Relaxed point defects in Mg2Li2Te3 (Cmcm)

Each is one defect in a periodic cell, named by the atoms that it adds and removes. Nearby atoms may have rearranged, and its site needn't be the most stable one. Unless it was free, the lattice is the bulk crystal's, which may come from another functional.

One interstitial H atom (HLi8Mg8Te12, net moment 1 μB), relaxed in r2SCAN with the lattice free:
29
Lattice="-2.2983 -7.3796 -0.0002 -6.9071 7.3846 -0.0015 6.9058 7.3773 -12.7102" pbc="T T T"
Mg 4.596 2.451 -12.053
Mg 2.335 9.927 -12.148
Te 0.113 5.408 -11.877
Te 4.731 5.31 -11.773
Li 2.301 -0.309 -9.542
Te -0.123 1.435 -9.541
Li -0.198 4.153 -9.542
Li -0.071 7.179 -9.542
Te -2.368 8.654 -9.543
H 0.581 10.453 -9.547
Li -1.246 11.262 -9.542
Te -4.477 5.315 -7.312
Te 0.11 5.407 -7.206
Mg -2.313 9.836 -7.032
Mg 0.035 2.547 -6.934
Mg 0.154 -2.496 -5.754
Mg -2.212 4.925 -5.727
Te -2.303 2.032 -5.483
Te 2.319 1.997 -5.457
Li -0.558 -4.033 -3.185
Te 0.04 -1.366 -3.209
Li -2.243 0.151 -3.235
Li -2.863 3.349 -3.188
Te -2.265 6.016 -3.163
Li -4.547 7.534 -3.138
Te -6.907 2.035 -0.89
Te -2.286 2 -0.915
Mg -4.45 -2.494 -0.62
Mg -6.815 4.928 -0.646
